Relaxed surfaces of NbGaAl2 (I-4m2)

Miller indices refer to the conventional cell with roughly a = 3.8 Å, c = 8.6 Å. A slab's termination, or an adsorbate's site, needn't be the most stable one. Unless it was free, the lattice is the bulk crystal's, which may come from another functional.

A (112) slab (14 Al, 7 Ga and 7 Nb atoms), relaxed in r2SCAN:
28
Lattice="5.0736 0 0 0 5.3876 0 0 0 28.4765" pbc="T T F"
Al 0.004 2.699 7.167
Ga 2.545 1.282 7.361
Al 2.536 4.073 7.366
Nb 5.021 5.384 7.461
Al 1.072 1.354 9.632
Ga 1.08 4.039 9.647
Al 3.58 0.003 9.678
Nb 3.628 2.697 9.652
Ga 4.743 1.346 11.944
Al 2.191 2.698 11.929
Al 4.738 4.044 11.948
Nb 2.203 0.006 11.973
Al 0.783 0.004 14.238
Al 3.32 1.352 14.238
Nb 0.783 2.697 14.238
Ga 3.32 4.043 14.238
Nb 4.436 0.006 16.504
Ga 1.896 1.346 16.532
Al 4.448 2.698 16.548
Al 1.901 4.044 16.528
Al 3.06 0.003 18.799
Al 0.494 1.354 18.845
Nb 3.012 2.697 18.825
Ga 0.486 4.039 18.829
Nb 1.619 5.384 21.016
Ga 4.094 1.282 21.115
Al 4.104 4.073 21.11
Al 1.561 2.699 21.31

A (101) slab (16 Al, 8 Ga and 8 Nb atoms), relaxed in r2SCAN with the first 14 atoms held:
32
Lattice="5.0736 0 0 -2.2131 7.0619 0 0 0 28.7123" pbc="T T F"
Al 4.75 0.131 11.744
Al 1.107 3.662 11.744
Nb 2.213 1.159 12.615
Nb -1.43 4.69 12.615
Ga -0.324 2.186 13.485
Ga 1.107 5.717 13.485
Al 2.213 3.214 14.356
Al -1.43 6.745 14.356
Al 3.32 0.71 15.227
Al -0.324 4.241 15.227
Nb 0.783 1.738 16.098
Nb 2.213 5.269 16.098
Ga 3.32 2.766 16.968
Ga -0.324 6.297 16.968
Al 1.719 5.482 7.545
Al 2.59 3.051 8.255
Al -1.053 6.606 8.251
Nb 3.616 0.575 9.183
Nb -0.015 4.126 9.186
Ga 1.049 1.635 9.857
Ga 2.532 5.132 10.038
Al 3.633 2.63 10.855
Al -0.046 6.191 10.858
Al 4.414 0.276 17.86
Al 0.833 3.766 17.852
Al 3.344 4.835 18.638
Al 1.941 1.245 18.843
Nb -0.594 2.331 19.556
Nb 0.809 5.809 19.556
Ga 1.853 3.327 20.424
Ga -1.863 6.935 20.448
Al -1.109 4.567 21.163

A (001) slab (8 Al, 4 Ga and 4 Nb atoms), relaxed in r2SCAN with the first 8 atoms held:
16
Lattice="3.8096 0 0 0 3.8096 0 0 0 29.8281" pbc="T T F"
Ga 1.905 0 11.689
Al 0 1.905 11.689
Nb 0 0 13.839
Al 1.905 1.905 13.839
Al 1.905 0 15.989
Ga 0 1.905 15.989
Al 0 0 18.139
Nb 1.905 1.905 18.139
Al 1.905 0 7.404
Ga 0 1.905 7.361
Al 0 0 9.511
Nb 1.905 1.905 9.518
Ga 1.905 0 20.332
Al 0 1.905 20.343
Nb 0 0 22.398
Al 1.905 1.905 22.729

A (110) slab (24 Al, 12 Ga and 12 Nb atoms), relaxed in r2SCAN:
48
Lattice="5.3876 0 0 0 8.5989 0 0 0 30.9428" pbc="T T F"
Al 1.347 2.15 7.574
Ga 4.041 2.15 7.586
Al 0.013 4.386 8.588
Al 2.681 8.512 8.588
Nb 5.378 0.105 8.815
Nb 2.703 4.194 8.815
Ga 4.041 6.449 9.837
Al 1.347 6.449 9.899
Ga 1.347 2.15 10.17
Al 4.041 2.15 10.184
Nb 0 4.303 11.44
Al 2.694 4.364 11.446
Al 0 8.534 11.446
Nb 2.694 8.595 11.44
Ga 1.347 6.449 12.722
Al 4.041 6.449 12.723
Al 1.347 2.15 12.8
Ga 4.041 2.15 12.807
Al 0.002 4.315 14.116
Nb 2.695 4.3 14.137
Al 2.692 8.584 14.116
Nb 5.386 8.598 14.137
Ga 4.041 6.449 15.449
Ga 1.347 2.15 15.493
Al 4.041 2.15 15.488
Al 1.347 6.449 15.455
Nb 2.692 0.001 16.806
Al 5.386 0.015 16.827
Nb 0.001 4.299 16.806
Al 2.696 4.284 16.827
Ga 1.347 6.449 18.136
Al 4.041 6.449 18.143
Al 1.347 2.15 18.22
Ga 4.041 2.15 18.221
Nb 0 0.004 19.503
Al 2.694 0.065 19.496
Al 0 4.234 19.496
Nb 2.694 4.296 19.503
Al 1.347 6.449 20.759
Ga 4.041 6.449 20.772
Al 4.041 2.15 21.044
Ga 1.347 2.15 21.105
Nb 0.009 4.404 22.128
Nb 2.684 8.494 22.128
Al 5.374 0.087 22.355
Al 2.707 4.212 22.355
Ga 1.347 6.449 23.357
Al 4.041 6.449 23.369
